Relaxed point defects in CoAl4 (Cmmm)

Each is one defect in a periodic cell, named by the atoms that it adds and removes. Nearby atoms may have rearranged, and its site needn't be the most stable one. Unless it was free, the lattice is the bulk crystal's, which may come from another functional.

One interstitial O atom (Al60Co15O), relaxed in r2SCAN with the lattice free:
76
Lattice="-0.0351 8.9616 -0.0005 -10.0386 -13.4031 0.0005 0.0003 0.0004 12.5004" pbc="T T T"
Al -8.076 -5.779 0.011
Al -3.9 -3.376 0.04
Al -8.009 -3.161 0.012
Al -6.001 -1.245 0.036
Al -2.11 -1.124 0.038
Co -4.092 0.302 0.044
Al -1.984 1.454 0.016
Al -4.063 3.008 0.015
Co -1.954 4.158 0.045
Al -0.044 5.705 0.035
Al -10.066 -5.75 2.045
Al -6.017 -3.191 2.045
Al -4.025 -1.253 1.996
Al -2.02 5.715 1.996
Al -10.019 -12.171 2.12
Al -8.02 -10.227 2.086
Al -8.03 -7.676 2.086
Al -6.032 -5.731 2.12
Al -4.053 1.296 2.191
Al -1.995 3.166 2.191
Co -8.025 -8.951 4.163
Al -5.988 -7.673 4.188
Al -10.016 -7.588 4.154
Al -8.006 -5.789 4.164
Co -10.055 -4.522 4.166
Co -6.03 -4.418 4.166
Al -8.079 -3.151 4.164
Al -4.025 -3.096 4.156
Al -6.069 -1.353 4.155
Al -1.987 -1.402 4.156
Co -4.025 -0.106 4.166
Al -2.016 1.228 4.161
Al -4.03 3.235 4.161
Al -0.023 3.174 4.188
Co -2.022 4.569 4.166
Al -8.036 -10.224 6.248
Al -8.014 -7.678 6.247
Al -10.026 -5.742 6.242
Al -6.06 -3.198 6.242
Al -4.029 -1.281 6.235
Al -2.018 5.744 6.235
Al -6.002 -5.745 6.251
Al -0.01 1.247 6.251
Al -4.021 1.265 6.257
Al -2.025 3.198 6.258
Al -4.024 -3.103 8.221
Al -1.988 -1.397 8.222
Co -8.025 -8.95 8.327
Al -5.98 -7.685 8.345
Al -10.009 -7.569 8.323
Al -7.994 -5.79 8.329
Co -10.055 -4.523 8.326
Co -6.03 -4.419 8.326
Al -8.091 -3.152 8.328
Al -6.076 -1.37 8.322
Co -4.024 -0.104 8.348
Al -0.031 3.188 8.345
Co -2.023 4.568 8.348
Al -2.017 1.225 8.362
Al -4.028 3.236 8.363
Al -8.069 -10.223 10.411
Al -7.981 -7.679 10.412
Al -9.926 -5.748 10.443
Al -5.984 -5.731 10.376
Al -6.159 -3.192 10.443
Al -0.028 1.233 10.375
Al -4.007 1.315 10.356
Al -2.041 3.147 10.356
Al -4.27 -1.155 10.483
Al -1.775 5.617 10.485
O -3.006 -2.25 11.265
Al -9.951 -10.355 12.497
Co -8.025 -8.952 12.499
Al -6.099 -7.548 12.497
Co -6.003 -4.521 12.488
Co -0.007 0.024 12.488
